Relaxed structures: amorphous Co82Zr7B6P5

A learned potential made each cell by melting and quenching, and DFT then relaxed it at 0 K.

A cell of the glass, with its volume free (B6Co81P5Zr7), relaxed in r2SCAN:
99
Lattice="10.3913 0 0 0 10.3913 0 0 0 10.3913" pbc="T T T"
Co 0.568 3.937 0.148
Co 10.108 6.093 0.086
Co 7.511 0.108 0.23
Co 2.463 5.701 0.203
Co 7.557 6.013 0.468
Co 4.901 3.345 0.591
Co 0.533 8.177 0.748
B 6.498 8.771 0.783
Co 5.033 7.105 1.08
Co 2.817 8.055 1.317
Co 5.431 1.121 1.445
Co 2.668 3.205 1.439
Co 8.979 4.057 1.352
Co 3.243 0.529 1.547
Co 9.26 1.364 1.663
Co 7.166 2.612 1.687
Co 1.053 10.308 1.722
Co 9.203 9.438 1.911
Co 6.138 4.947 1.975
Co 3.764 5.228 2.042
P 9.348 7.069 2.033
Co 0.683 2.528 2.268
Co 7.261 7.734 2.254
Co 4.896 9.079 2.299
Co 7.054 10.261 2.472
Zr 0.897 5.264 2.632
Co 4.577 2.85 2.899
Co 8.141 5.487 3.161
Co 0.663 8.046 3.245
Co 2.712 9.487 3.326
B 6.301 1.779 3.403
Co 5.385 6.887 3.415
Co 2.955 6.985 3.512
Co 2.556 1.572 3.557
Co 9.195 3.308 3.697
Co 8.296 1.17 3.83
Co 4.868 0.521 3.851
Co 6.746 3.726 3.964
Co 8.698 8.708 4.046
Co 4.729 4.86 4.135
P 6.447 9.01 4.148
Zr 0.323 0.154 4.242
Co 2.507 3.865 4.235
B 0.683 2.784 4.265
Co 9.802 6.369 4.544
Co 4.376 8.698 4.776
Co 1.923 8.291 5.29
Zr 7.25 6.834 5.446
Co 6.852 1.957 5.454
Co 3.025 0.152 5.578
Co 1.824 5.933 5.582
Co 4.106 6.676 5.644
Co 0.286 4.224 5.688
Co 8.26 4.421 5.715
Co 1.586 2.034 5.849
Zr 4.365 2.375 5.812
B 3.659 4.778 5.797
Co 8.006 9.946 5.85
Co 9.961 8.386 6.049
Co 5.792 4.648 6.199
Co 5.628 10.098 6.154
Zr 9.364 2.007 6.374
Co 9.92 6.233 6.85
Co 1.132 9.963 6.882
Co 2.381 3.934 6.99
Co 3.516 8.814 7.025
Co 5.483 7.556 7.281
P 7.102 1.033 7.467
Co 1.818 7.399 7.498
Co 7.058 3.198 7.595
Co 7.937 7.926 7.623
Co 3.869 5.589 7.766
Co 2.57 1.627 7.932
Co 4.547 0.556 8.038
Co 9.023 10.002 7.994
Co 9.076 4.375 8.078
Co 0.626 3.1 8.21
Co 6.689 5.552 8.185
P 0.428 0.908 8.427
Co 4.82 3.429 8.385
Co 1.134 5.41 8.529
Co 6.644 9.632 8.538
B 4.729 8.974 8.559
Co 10.306 8.034 8.678
P 8.669 6.386 8.864
Co 3.68 7.39 9.305
Co 2.727 3.682 9.419
Co 6.123 1.648 9.514
Co 6.179 7.527 9.496
Zr 2.287 9.648 9.461
Zr 8.81 2.162 9.593
B 1.565 7.22 9.653
Co 4.94 5.378 9.936
Co 3.782 1.612 10.005
Co 6.948 3.963 9.976
Co 9.963 10.166 10.18
Co 8.381 8.3 10.253
Co 1.336 1.695 10.367
Co 4.929 9.674 10.366

A cell of the glass, with its volume free (B6Co83P5Zr7), relaxed in r2SCAN:
101
Lattice="10.469 0 0 0 10.469 0 0 0 10.469" pbc="T T T"
Co 3.329 10.396 0.22
Co 5.77 9.38 0.542
Co 3.779 8.114 0.562
Co 8.01 8.508 0.635
Zr 5.534 1.751 0.702
Co 9.612 1.453 0.769
Co 6.734 4.616 0.77
Co 2.136 6.397 0.938
Co 8.553 6.25 1.121
Co 4.429 4.092 1.446
Co 6.162 7.111 1.385
Co 10.458 7.71 1.424
Co 0.171 5.193 1.457
Co 8.812 3.611 1.596
Co 1.214 10.423 1.582
Co 2.889 1.747 1.719
Co 0.838 2.776 1.668
Co 9.383 9.822 2
Co 2.23 8.423 2.248
P 7.86 1.624 2.261
Co 7.12 10.053 2.345
Co 2.273 4.461 2.416
Co 4.026 6.377 2.353
B 5.818 5.211 2.501
Co 6.361 3.237 2.814
Co 8.177 7.775 2.92
Zr 4.498 9.553 2.963
Co 7.859 5.219 3.158
P 4.485 1.861 3.254
Zr 10.304 1.255 3.649
Co 0.008 4.161 3.57
Co 9.822 6.412 3.646
Co 0.348 8.712 3.636
Co 1.741 6.368 3.668
Co 2.189 0.117 3.825
Co 6.035 6.745 3.802
Co 2.102 2.603 3.979
Co 8.445 2.975 4.124
P 6.832 8.896 4.183
Zr 4.145 4.326 4.261
P 4.031 6.939 4.525
Co 8.873 9.749 4.48
Zr 6.645 1.1 4.704
B 1.696 4.487 4.741
Co 2.622 8.446 4.773
Co 6.623 4.298 5.03
Co 3.978 1.61 5.417
Co 7.6 6.672 5.468
B 1.034 7.56 5.519
Co 5.18 8.602 5.5
Co 8.79 4.71 5.612
Co 0.157 3.187 5.727
Co 0.334 5.695 5.708
Co 9.525 7.839 5.724
Co 0.68 9.638 5.859
Co 1.651 1.266 5.98
Co 2.567 6.121 6.093
Co 5.233 5.82 6.186
Co 9.56 1.093 6.302
Co 7.45 9.289 6.339
Co 2.529 3.484 6.352
Co 3.243 10.018 6.359
Co 7.709 2.7 6.557
Co 5.174 3.294 6.642
P 5.344 0.134 6.759
B 2.171 8.38 6.818
Co 4.024 7.601 7.208
Co 6.519 7.308 7.406
B 8.454 7.877 7.495
Co 7.022 4.756 7.603
Co 9.139 6.017 7.612
Co 0.619 7.494 7.673
Co 9.525 9.535 7.694
Co 7.605 0.582 7.816
Co 9.372 3.634 7.788
Co 1.121 4.832 7.834
Co 3.711 4.839 7.827
Co 0.93 2.434 7.926
Co 1.223 10.348 8.128
Zr 3.482 1.616 8.236
Co 6.148 2.159 8.383
B 5.242 6.026 8.411
Co 3.176 9.188 8.692
Co 9.581 1.271 8.826
Co 2.677 6.721 8.942
Co 7.357 8.96 8.947
Co 5.4 10.446 8.997
Co 5.184 7.981 9.22
Co 5.362 4.029 9.345
Co 9.365 7.626 9.43
Co 6.979 6.46 9.608
Co 7.913 2.835 9.662
Co 8.748 4.991 9.71
Co 0.456 6 9.744
Co 10.379 3.371 9.969
Co 1.325 1.281 10.096
Co 1.449 8.511 10.145
Co 10.001 9.803 10.113
Zr 2.458 3.939 10.157
Co 7.68 0.411 10.376
Co 4.509 5.92 10.408

A cell of the glass, with its volume free (B6Co81P5Zr7), relaxed in r2SCAN:
99
Lattice="10.3969 0 0 0 10.3969 0 0 0 10.3969" pbc="T T T"
Co 5.83 2.081 0.011
B 10.352 6.218 0.12
Co 3.727 7.78 0.287
Co 9.992 2.554 0.407
Co 3.596 4.509 0.493
Co 6.386 8.568 0.528
B 7.046 6.658 0.693
Co 4.478 10.156 0.681
Co 3.492 2.124 0.82
Co 8.908 7.464 1.106
Co 5.168 6.16 1.221
Co 6.923 0.459 1.285
Co 1.279 1.118 1.284
Co 1.538 3.695 1.294
Co 9.708 4.733 1.519
Co 9.22 0.786 1.74
Co 5.496 3.671 1.747
Co 0.077 9.269 1.729
Co 7.781 2.776 1.794
Co 2.424 8.911 1.786
Co 7.403 5.172 1.89
Co 0.69 6.97 1.904
Co 2.781 6.09 2.038
B 3.104 0.431 2.083
Co 4.969 1.422 2.526
Co 8.208 9.187 2.539
Co 5.61 9.543 2.635
Co 6.728 7.358 2.71
Co 10.134 2.546 2.938
Co 3.652 3.917 2.972
Co 4.286 7.564 2.991
Co 2.44 2.07 3.227
Co 9.034 6.535 3.197
Co 1.196 10.396 3.458
Co 7.224 0.745 3.62
Co 5.652 5.438 3.641
Zr 0.867 4.825 3.745
Co 1.979 7.771 3.812
B 8.25 2.373 3.926
Co 8.331 4.375 3.869
Co 3.501 9.85 3.866
Co 6.116 2.961 4.001
Co 10.157 8.304 4.161
Co 3.361 5.806 4.362
P 7.847 8.481 4.611
Co 5.611 8.6 4.677
Co 5.287 0.688 4.838
B 4.563 4.229 4.888
Co 7.449 6.369 4.931
Zr 9.418 0.266 5.034
Co 0.897 2.236 4.993
Co 2.611 3.693 5.44
Co 2.785 1.059 5.459
Co 9.772 5.918 5.517
Co 3.575 7.791 5.495
Co 9.317 3.18 5.558
Co 1.748 9.44 5.664
Co 6.36 4.412 5.831
Co 7.345 1.98 5.968
Co 1.786 5.982 6.08
Co 6.987 9.938 6.143
P 0.512 7.744 6.202
Zr 4.588 2.46 6.644
Co 8.763 8.079 6.608
Co 4.352 9.829 6.585
Co 4.019 5.309 6.657
Zr 5.867 7.294 6.814
Co 0.557 4.08 6.882
Co 0.603 1.139 6.993
Zr 8.349 5.16 7.434
Co 8.739 0.224 7.727
Co 2.49 0.119 7.77
P 5.744 4.854 7.938
Co 0.296 9.211 7.936
Co 6.3 0.76 7.971
Co 9.432 2.474 8.045
Zr 2.659 7.712 8.021
Co 6.867 2.98 8.194
Co 2.315 4.854 8.214
Co 0.155 6.561 8.165
Co 7.12 8.991 8.42
P 8.772 7.717 8.865
Co 4.803 9.033 8.921
Co 4.24 0.985 9.008
Co 4.34 3.422 9.026
Zr 1.791 2.45 9.085
Co 4.247 5.981 9.185
Co 6.348 6.841 9.271
Co 0.143 4.467 9.399
Co 0.021 0.453 9.668
Co 8.049 1.373 9.784
P 8.383 3.632 9.754
B 6.286 10.321 9.813
Co 8.506 5.824 9.95
Co 2.322 9.99 10.015
Co 0.731 8.224 10.121
Co 6.398 4.52 10.154
Co 1.896 6.016 10.198
Co 8.625 9.493 10.342

A cell of the glass, with its volume free (B6Co83P5Zr7), relaxed in r2SCAN:
101
Lattice="10.4645 0 0 0 10.4645 0 0 0 10.4645" pbc="T T T"
B 1.038 3.156 0.163
B 3.797 4.951 0.223
Co 1.659 5.135 0.34
Co 8.911 6.879 0.353
Co 9.758 4.371 0.462
Co 7.354 5.173 0.512
Co 3.1 3.069 0.718
Co 8.018 9.093 0.777
P 10.083 10.318 0.765
Co 5.249 6.202 0.875
Co 0.796 7.612 0.9
Co 3.771 0.479 1.004
Co 1.485 1.347 1.068
Co 5.443 3.498 1.102
Co 3.057 6.794 1.107
Zr 6.892 1.041 1.222
Co 9.582 1.951 1.263
P 2.942 8.909 1.637
Co 5.446 9.018 1.673
Co 7.736 3.403 1.916
Co 7.109 7.196 1.945
Co 0.983 3.382 2.232
Co 1.02 9.672 2.346
Co 8.783 5.397 2.491
Co 0.721 5.637 2.589
Zr 3.539 4.774 2.707
Co 6.367 5.148 2.774
Co 9.147 10.435 2.812
P 7.29 9.282 2.908
Co 5.081 0.658 2.964
Co 3.105 2.03 3.04
Zr 9.625 7.835 3.032
Co 2.026 7.54 3.169
P 8.858 2.076 3.325
Co 4.848 7.094 3.263
Co 0.772 1.294 3.454
Co 5.649 2.892 3.517
Co 3.054 10.088 3.683
Co 7.143 1.012 4.255
Co 7.164 7.035 4.326
Co 7.728 3.813 4.354
Co 1.631 4.139 4.41
Co 5.693 9.238 4.435
Co 9.636 5.339 4.665
P 3.354 8.039 4.739
Co 10.166 2.982 4.793
Co 5.651 5.067 4.919
Co 8.212 9.398 4.97
Co 4.003 3.463 5.122
Co 3.213 5.817 5.104
Co 4.904 1.216 5.229
Co 1.017 6.573 5.283
Zr 0.765 9.313 5.257
Co 9.426 0.868 5.506
Zr 2.26 1.406 5.697
Co 5.164 7.195 5.838
Co 9.197 7.504 5.819
Co 4.023 9.645 6.009
B 0.475 4.376 6.147
Co 6.591 2.628 6.175
Co 7.541 5.719 6.297
Co 6.69 0.197 6.582
Co 8.743 3.767 6.555
Co 6.975 8.317 6.607
Co 2.297 3.746 6.768
Co 2.982 7.581 6.93
Co 0.293 2.44 7.088
Co 4.298 5.235 7.056
Co 9.949 5.771 7.145
Co 4.441 2.771 7.298
Co 8.875 9.562 7.339
Co 0.458 7.974 7.519
Co 8.637 1.536 7.584
Co 1.813 5.822 7.588
Co 4.595 0.581 7.716
Co 0.371 0.136 7.875
Co 6.188 6.53 7.945
Co 4.901 8.6 7.979
Co 2.522 9.622 7.971
Co 8.508 7.322 8.209
Co 6.595 1.687 8.514
B 9.294 3.258 8.457
Co 0.632 4.138 8.75
Zr 2.343 1.754 8.909
Co 8.478 5.062 8.863
Co 3.123 4.203 8.963
Zr 5.844 4.246 9.016
Co 4.036 6.454 9.159
B 7.929 8.94 9.207
Co 2.034 7.628 9.273
Co 0.11 6.344 9.371
B 3.919 10.34 9.449
Co 10.3 1.927 9.514
Co 8.498 0.356 9.581
Co 10.022 8.807 9.6
Co 6.087 10.004 9.557
Co 4.793 1.835 9.929
Co 6.514 7.587 9.929
Co 8.001 2.862 9.999
Co 4.141 8.58 10.242
Co 1.784 9.781 10.286
